Relaxed crystal structures

CuGeAsSe (Pmn21), relaxed in r2SCAN:
{"group": "Pmn2_1", "cell": {"a": 3.938, "b": 7.875, "c": 5.611}, "sites": [["Cu", "2a", 0, 0.8742, 0], ["Ge", "2a", 0, 0.3768, 0.9655], ["Se", "2a", 0, 0.1198, 0.7427], ["As", "2a", 0, 0.6426, 0.7349]]}
